Relaxed structures: Cmcm Zr3AlN(001) on Pmc21 AlGaN2(010) [wurtzite (10-10)]

4 cells of Zr3AlN(001) on 5 of AlGaN2(010), with [110] along [10-1]; the film is strained by +3.5% and −0.4% in the plane and −1.3% along its normal. The learned potential PET-MAD placed the film on the substrate, for up to three pairs of terminations. DFT then relaxed up to 6 Å on each side of the interface, with the rest of the substrate held and the rest of the film rigid, and the same atoms of each slab alone.

The interface (52 Al, 40 Ga, 92 N and 36 Zr atoms), relaxed in r2SCAN+rVV10:
220
Lattice="3.1415 5.0877 0 -12.5658 5.0877 0 0 0 48" pbc="T T F"
N -3.141 1.965 7.354
N 0 1.965 7.354
N -9.424 7.053 7.354
N -6.283 7.052 7.354
N -3.141 7.052 7.354
Ga 0 0.17 7.568
Ga -9.425 5.258 7.568
Ga -6.283 5.258 7.568
Ga -3.142 5.258 7.568
Ga 0 5.258 7.568
Al -4.711 2.531 8.117
Al -1.57 2.531 8.117
Al -10.994 7.619 8.117
Al -7.852 7.619 8.117
Al -4.711 7.619 8.117
N -7.853 4.422 8.223
N -4.712 4.422 8.223
N -1.57 4.422 8.223
N 1.571 4.422 8.223
N -7.853 9.51 8.223
N -1.571 1.895 9.958
Al -10.995 5.1 10.042
Al -7.854 5.1 10.042
Al -4.712 5.1 10.042
Al -1.571 5.1 10.042
Al 1.571 5.1 10.042
N -10.995 6.983 9.958
N -7.854 6.983 9.958
N -4.713 6.983 9.958
N -1.571 6.983 9.958
Ga -3.142 2.53 10.886
Ga -0.001 2.53 10.886
N -9.425 4.499 10.868
N -6.283 4.499 10.868
N -3.142 4.499 10.868
N 0 4.499 10.868
Ga -9.425 7.618 10.886
Ga -6.283 7.618 10.886
Ga -3.142 7.618 10.886
N -9.425 9.587 10.868
Ga 0 0.002 12.726
Ga -9.424 5.09 12.726
Ga -6.283 5.09 12.726
Ga -3.142 5.09 12.726
Ga 0 5.09 12.726
N -3.142 1.963 12.755
N 0 1.963 12.755
N -9.424 7.051 12.755
N -6.283 7.051 12.755
N -3.141 7.051 12.755
Al -4.712 2.544 13.627
Al -1.571 2.544 13.627
Al 1.571 2.544 13.627
Al -7.854 7.632 13.627
Al -4.712 7.632 13.627
N -7.854 4.433 13.664
N -4.712 4.433 13.664
N -1.571 4.433 13.664
N 1.571 4.433 13.664
N -7.854 9.52 13.664
N -1.571 1.889 15.392
Al -10.995 5.088 15.429
Al -7.854 5.088 15.429
Al -4.712 5.088 15.429
Al -1.571 5.088 15.429
Al 1.571 5.088 15.429
N -10.995 6.976 15.392
N -7.854 6.976 15.392
N -4.712 6.976 15.392
N -1.571 6.976 15.392
Ga -6.283 2.546 16.33
Ga -3.141 2.546 16.33
Ga 0 2.546 16.33
N -9.424 4.507 16.301
N -6.283 4.507 16.301
N -3.142 4.507 16.301
N 0 4.507 16.301
Ga -9.424 7.634 16.33
Ga -6.283 7.634 16.33
N -9.424 9.595 16.301
Ga 0 0.002 18.161
N -3.142 1.963 18.19
N 0 1.963 18.19
Ga -9.424 5.09 18.161
Ga -6.283 5.09 18.161
Ga -3.142 5.09 18.161
Ga 0 5.09 18.161
N -9.424 7.051 18.19
N -6.283 7.051 18.19
N -3.141 7.051 18.19
Al -4.712 2.544 19.062
Al -1.571 2.544 19.062
Al 1.571 2.544 19.062
N -7.854 4.433 19.099
N -4.712 4.433 19.099
N -1.571 4.433 19.099
N 1.571 4.433 19.099
Al -7.854 7.632 19.062
Al -4.712 7.632 19.062
N -7.854 9.52 19.099
N -1.571 1.889 20.827
N -10.995 6.976 20.827
N -7.854 6.976 20.827
N -4.712 6.976 20.827
N -1.571 6.976 20.827
Al -10.995 5.088 20.864
Al -7.854 5.088 20.864
Al -4.712 5.088 20.864
Al -1.571 5.088 20.864
Al 1.571 5.088 20.864
N -9.424 4.507 21.736
N -6.283 4.507 21.736
N -3.142 4.507 21.736
N 0 4.507 21.736
N -9.424 9.595 21.736
Ga -6.283 2.546 21.765
Ga -3.141 2.546 21.765
Ga 0 2.546 21.765
Ga -9.424 7.634 21.765
Ga -6.283 7.634 21.765
N -0.004 1.975 23.61
Ga -12.544 5.114 23.572
Ga -9.404 5.106 23.588
Ga -6.295 5.086 23.61
Ga -3.163 5.054 23.622
Ga -0.018 5.089 23.599
N -3.147 7.017 23.608
N -9.407 7.064 23.595
N -6.277 7.05 23.606
N -3.148 1.955 23.656
Al 1.582 2.581 24.415
Al -7.841 7.679 24.45
Al -4.749 2.497 24.525
Al -1.559 2.527 24.522
N -10.98 4.481 24.526
N 1.592 4.455 24.486
Al -4.7 7.621 24.48
N -7.869 4.435 24.568
N -4.749 4.385 24.555
N -1.571 4.409 24.561
N -4.692 6.892 26.196
N -7.839 7.042 26.186
N -10.979 7.07 26.158
N -1.488 1.835 26.319
Al -4.789 4.983 26.349
Al 1.643 5.033 26.255
Al -10.973 5.2 26.282
Al -7.892 5.161 26.342
N -1.674 6.873 26.302
Al -1.599 4.978 26.377
Ga -3.172 2.204 27.149
Ga -9.437 7.638 27.124
Ga -6.212 7.696 27.089
N -3.185 4.25 27.158
N 0.078 4.588 27.215
N -9.336 9.713 27.23
Ga 0.139 2.654 27.268
N -9.479 4.626 27.298
N -6.4 4.568 27.304
Ga -3.244 7.521 27.375
Zr -0.827 0.835 29.008
Zr -7.89 8.767 28.97
Zr -3.197 3.94 29.214
Zr -5.579 6.216 29.247
N -3.114 1.662 29.311
Zr -7.559 4.219 29.382
Zr 0.051 4.35 29.61
N -7.759 6.497 29.624
N -5.287 4.027 29.734
N -10.169 8.963 29.718
Zr -10.036 6.819 29.772
Zr -2.13 6.943 30.049
Al -9.842 4.515 31.62
Zr -2.61 1.783 31.709
Al 0.215 2.102 31.662
Al -2.012 4.606 31.732
Zr -7.432 6.832 31.734
Al -4.524 7.314 31.692
Zr -9.702 9.444 31.743
Zr -4.987 4.481 31.831
Zr -10.047 6.837 33.489
Zr -2.193 6.862 33.523
Zr -7.675 4.327 33.599
Zr 0.196 4.302 33.551
N -3.066 1.464 33.962
N -5.422 4.008 33.962
N 2.431 4.008 33.962
N -7.778 6.552 33.962
Zr -0.801 1.153 34.365
Zr -3.157 3.697 34.365
Zr -5.513 6.241 34.365
Zr -7.87 8.785 34.365
Al -0.893 3.4 36.153
Zr -5.857 3.633 36.173
Zr 1.996 3.633 36.173
Al -11.102 5.943 36.153
Al -3.249 5.943 36.153
Zr -8.213 6.177 36.173
Zr -0.36 6.177 36.173
Al -5.605 8.487 36.153
Zr -0.797 1.162 37.971
Zr -3.153 3.706 37.971
Zr -5.509 6.25 37.971
Zr -7.865 8.794 37.971
N -3.051 1.476 38.349
N -5.407 4.019 38.349
N 2.447 4.019 38.349
N -7.763 6.563 38.349
Zr -7.696 4.301 38.778
Zr 0.158 4.301 38.778
Zr -10.052 6.845 38.778
Zr -2.198 6.845 38.778
Zr -2.656 1.798 40.453
Zr -5.012 4.342 40.453
Zr -7.368 6.886 40.453
Zr -9.724 9.429 40.453
Al 0.288 2.1 40.665
Al -9.921 4.644 40.665
Al -2.068 4.644 40.665
Al -4.424 7.188 40.665

The strained slab of Cmcm Zr3AlN(001) alone (12 Al, 12 N and 36 Zr atoms), relaxed in r2SCAN+rVV10:
60
Lattice="3.1415 5.0877 0 -12.5658 5.0877 0 0 0 25.6" pbc="T T F"
Zr -0.821 1.178 7.063
Zr -3.177 3.722 7.063
Zr -5.534 6.266 7.062
Zr -7.89 8.809 7.062
N -3.034 1.527 7.305
N -5.39 4.071 7.305
N 2.463 4.071 7.305
N -7.746 6.615 7.305
Zr -7.665 4.35 7.763
Zr 0.189 4.35 7.763
Zr -10.021 6.894 7.763
Zr -2.167 6.894 7.763
Zr -2.663 1.831 9.604
Al 0.255 2.095 9.56
Zr -5.019 4.374 9.604
Al -9.955 4.638 9.56
Al -2.101 4.638 9.56
Zr -7.375 6.918 9.604
Al -4.457 7.182 9.56
Zr -9.731 9.462 9.605
Zr -7.71 4.309 11.401
Zr 0.143 4.308 11.401
Zr -10.066 6.852 11.401
Zr -2.213 6.852 11.401
N -3.096 1.465 11.809
N -5.452 4.009 11.809
N 2.402 4.009 11.809
N -7.808 6.553 11.809
Zr -0.831 1.154 12.213
Zr -3.187 3.698 12.213
Zr -5.543 6.242 12.213
Zr -7.899 8.785 12.213
Al -0.922 3.4 14
Zr -5.887 3.633 14.021
Zr 1.967 3.633 14.021
Al -11.132 5.944 14
Al -3.278 5.944 14
Zr -8.243 6.177 14.021
Zr -0.389 6.177 14.021
Al -5.634 8.488 14
Zr -0.826 1.163 15.818
Zr -3.182 3.707 15.818
Zr -5.539 6.251 15.818
Zr -7.895 8.794 15.818
N -3.08 1.476 16.196
N -5.436 4.02 16.196
N 2.417 4.02 16.196
N -7.793 6.564 16.196
Zr -7.725 4.302 16.625
Zr 0.129 4.302 16.625
Zr -10.081 6.846 16.625
Zr -2.228 6.846 16.625
Zr -2.686 1.799 18.3
Zr -5.042 4.343 18.3
Zr -7.398 6.886 18.3
Zr -9.754 9.43 18.3
Al 0.259 2.101 18.512
Al -9.951 4.645 18.512
Al -2.097 4.645 18.512
Al -4.453 7.188 18.512

The interface (52 Al, 40 Ga, 92 N and 36 Zr atoms), relaxed in r2SCAN+rVV10:
220
Lattice="3.1415 5.0877 0 -12.5658 5.0877 0 0 0 48" pbc="T T F"
N -3.141 1.965 7.369
N 0 1.965 7.369
N -9.424 7.053 7.369
N -6.283 7.052 7.369
N -3.141 7.052 7.369
Ga 0 0.17 7.582
Ga -9.425 5.258 7.582
Ga -6.283 5.258 7.582
Ga -3.142 5.258 7.582
Ga 0 5.258 7.582
Al -4.711 2.531 8.131
Al -1.57 2.531 8.131
Al -10.994 7.619 8.131
Al -7.852 7.619 8.131
Al -4.711 7.619 8.131
N -7.853 4.422 8.238
N -4.712 4.422 8.238
N -1.57 4.422 8.238
N 1.571 4.422 8.238
N -7.853 9.51 8.238
N -1.571 1.895 9.973
N -10.995 6.983 9.973
N -7.854 6.983 9.973
N -4.713 6.983 9.973
N -1.571 6.983 9.973
Al -10.995 5.1 10.057
Al -7.854 5.1 10.057
Al -4.712 5.1 10.057
Al -1.571 5.1 10.057
Al 1.571 5.1 10.057
Ga -3.142 2.53 10.901
Ga -0.001 2.53 10.901
N -9.425 4.499 10.882
N -6.283 4.499 10.882
N -3.142 4.499 10.882
N 0 4.499 10.882
Ga -9.425 7.618 10.901
Ga -6.283 7.618 10.901
Ga -3.142 7.618 10.901
N -9.425 9.587 10.882
Ga 0 0.002 12.74
Ga -9.424 5.09 12.74
Ga -6.283 5.09 12.74
Ga -3.142 5.09 12.74
Ga 0 5.09 12.74
N -3.142 1.963 12.769
N 0 1.963 12.769
N -9.424 7.051 12.769
N -6.283 7.051 12.769
N -3.141 7.051 12.769
Al -4.712 2.544 13.642
Al -1.571 2.544 13.642
Al 1.571 2.544 13.642
Al -7.854 7.632 13.642
Al -4.712 7.632 13.642
N -7.854 4.433 13.679
N -4.712 4.433 13.679
N -1.571 4.433 13.679
N 1.571 4.433 13.679
N -7.854 9.52 13.679
N -1.571 1.889 15.407
Al -10.995 5.088 15.444
Al -7.854 5.088 15.444
Al -4.712 5.088 15.444
Al -1.571 5.088 15.444
Al 1.571 5.088 15.444
N -10.995 6.976 15.407
N -7.854 6.976 15.407
N -4.712 6.976 15.407
N -1.571 6.976 15.407
Ga -6.283 2.546 16.345
Ga -3.141 2.546 16.345
Ga 0 2.546 16.345
N -9.424 4.507 16.316
N -6.283 4.507 16.316
N -3.142 4.507 16.316
N 0 4.507 16.316
Ga -9.424 7.634 16.345
Ga -6.283 7.634 16.345
N -9.424 9.595 16.316
Ga 0 0.002 18.175
N -3.142 1.963 18.204
N 0 1.963 18.204
Ga -9.424 5.09 18.175
Ga -6.283 5.09 18.175
Ga -3.142 5.09 18.175
Ga 0 5.09 18.175
N -9.424 7.051 18.204
N -6.283 7.051 18.204
N -3.141 7.051 18.204
Al -4.712 2.544 19.077
Al -1.571 2.544 19.077
Al 1.571 2.544 19.077
N -7.854 4.433 19.114
N -4.712 4.433 19.114
N -1.571 4.433 19.114
N 1.571 4.433 19.114
Al -7.854 7.632 19.077
Al -4.712 7.632 19.077
N -7.854 9.52 19.114
N -1.571 1.889 20.842
N -10.995 6.976 20.842
N -7.854 6.976 20.842
N -4.712 6.976 20.842
N -1.571 6.976 20.842
Al -10.995 5.088 20.879
Al -7.854 5.088 20.879
Al -4.712 5.088 20.879
Al -1.571 5.088 20.879
Al 1.571 5.088 20.879
Ga -6.283 2.546 21.78
Ga -3.141 2.546 21.78
Ga 0 2.546 21.78
N -9.424 4.507 21.751
N -6.283 4.507 21.751
N -3.142 4.507 21.751
N 0 4.507 21.751
Ga -9.424 7.634 21.78
Ga -6.283 7.634 21.78
N -9.424 9.595 21.751
N -3.144 1.974 23.622
N 0.017 1.957 23.611
Ga -9.432 5.075 23.628
Ga -6.289 5.087 23.618
Ga -3.141 5.094 23.606
Ga 0.013 5.104 23.602
N -9.422 7.037 23.644
N -6.29 7.044 23.64
N -3.142 7.047 23.619
Ga -9.422 10.171 23.612
Al -1.551 2.568 24.444
Al 1.572 2.544 24.511
Al -4.723 2.554 24.482
N 1.566 4.437 24.55
N -1.559 4.454 24.531
Al -7.859 7.608 24.534
Al -4.706 7.62 24.493
N -7.852 4.416 24.563
N -4.707 4.437 24.552
N -7.866 9.5 24.56
N -1.519 1.931 26.171
N -4.692 6.938 26.24
N -1.589 6.986 26.238
Al -11.057 5.062 26.342
Al -4.701 5.051 26.339
Al -1.537 5.112 26.301
Al 1.587 5.132 26.315
N -7.836 6.89 26.313
N -11.034 6.958 26.263
Al -7.843 4.996 26.367
Ga -3.103 2.572 27.074
Ga -0.004 2.64 27.214
N -9.472 4.488 27.185
N -3.092 4.517 27.213
Ga -6.252 7.585 27.206
N -9.474 9.511 27.21
N -6.251 4.42 27.262
N 0.02 4.681 27.277
Ga -9.46 7.478 27.27
Ga -3.145 7.462 27.305
Al -2.647 4.223 29.109
Al -9.825 4.367 29.083
Zr -0.019 5.984 29.166
Zr -5.638 4.229 29.328
Zr -9.874 9.301 29.31
Al -0.36 1.966 29.531
Zr -7.764 6.632 29.523
Al -4.975 7.12 29.459
Zr -2.614 6.556 31.027
Zr -10.471 6.621 31.104
Zr -8.059 4.095 31.322
Zr -0.177 4.058 31.276
N -5.796 3.753 31.544
N -0.328 6.269 31.49
N 2.089 3.761 31.577
N -8.146 6.339 31.631
Zr -3.562 3.375 31.77
Zr -1.178 0.895 31.934
Zr -8.238 8.567 31.928
Zr -5.862 6.001 31.971
Al -3.578 5.625 33.716
Al -1.313 3.143 33.761
Zr -6.179 3.344 33.757
Zr 1.637 3.395 33.783
Al -11.474 5.703 33.757
Zr -8.586 5.965 33.78
Zr -0.711 5.953 33.753
Al -5.975 8.235 33.814
Zr -1.181 0.893 35.582
Zr -3.537 3.436 35.582
Zr -5.893 5.98 35.582
Zr -8.25 8.524 35.582
N -5.801 3.746 35.982
N 2.053 3.746 35.982
N -8.157 6.29 35.982
N -0.303 6.29 35.982
Zr -8.058 4.056 36.394
Zr -0.204 4.056 36.394
Zr -10.414 6.599 36.394
Zr -2.56 6.599 36.394
Zr -2.989 1.589 38.167
Al -0.094 1.84 38.227
Zr -5.345 4.133 38.167
Zr 2.508 4.133 38.167
Al -10.303 4.383 38.227
Al -2.45 4.383 38.227
Zr -7.701 6.677 38.167
Al -4.806 6.927 38.227
Zr -8.011 4.102 39.997
Zr -0.158 4.102 39.997
Zr -10.367 6.646 39.997
Zr -2.514 6.646 39.997
N -5.708 3.82 40.462
N 2.146 3.82 40.462
N -8.064 6.364 40.462
N -0.21 6.364 40.462
Zr -1.165 0.901 40.706
Zr -3.522 3.445 40.706
Zr -5.878 5.989 40.706
Zr -8.234 8.533 40.706

The strained slab of Cmcm Zr3AlN(001) alone (12 Al, 12 N and 36 Zr atoms), relaxed in r2SCAN+rVV10:
60
Lattice="3.1415 5.0877 0 -12.5658 5.0877 0 0 0 25.6" pbc="T T F"
Al -0.049 1.762 7.06
Al -10.263 4.309 7.061
Al -2.41 4.31 7.06
Al -4.761 6.849 7.061
Zr -2.995 1.461 7.264
Zr -5.356 4.005 7.264
Zr -7.708 6.549 7.264
Zr -10.068 9.093 7.264
Zr -8.022 3.974 8.959
Zr -0.169 3.974 8.959
Zr -10.377 6.518 8.96
Zr -2.522 6.518 8.961
N -5.718 3.702 9.379
N 2.135 3.702 9.379
N -8.074 6.245 9.379
N -0.221 6.245 9.379
Zr -1.11 0.848 9.768
Zr -3.466 3.392 9.768
Zr -5.823 5.935 9.768
Zr -8.179 8.48 9.768
Al -1.184 3.095 11.575
Zr -6.143 3.34 11.574
Zr 1.711 3.34 11.574
Al -11.394 5.639 11.576
Al -3.54 5.639 11.576
Zr -8.499 5.884 11.574
Zr -0.645 5.884 11.574
Al -5.896 8.183 11.575
Zr -1.11 0.841 13.386
Zr -3.466 3.385 13.386
Zr -5.822 5.929 13.386
Zr -8.178 8.473 13.386
N -5.729 3.695 13.786
N 2.124 3.695 13.786
N -8.085 6.239 13.786
N -0.232 6.239 13.786
Zr -7.986 4.004 14.198
Zr -0.133 4.004 14.198
Zr -10.342 6.548 14.198
Zr -2.489 6.548 14.198
Zr -2.918 1.538 15.972
Al -0.022 1.788 16.032
Zr -5.274 4.082 15.972
Al -10.232 4.332 16.032
Al -2.378 4.332 16.032
Zr -7.63 6.626 15.972
Al -4.734 6.876 16.032
Zr -9.986 9.169 15.972
Zr -7.94 4.05 17.802
Zr -0.086 4.05 17.802
Zr -10.296 6.594 17.802
Zr -2.443 6.594 17.802
N -5.637 3.768 18.266
N 2.217 3.768 18.266
N -7.992 6.312 18.266
N -0.139 6.312 18.266
Zr -1.094 0.85 18.51
Zr -3.45 3.394 18.51
Zr -5.806 5.937 18.51
Zr -8.162 8.481 18.51
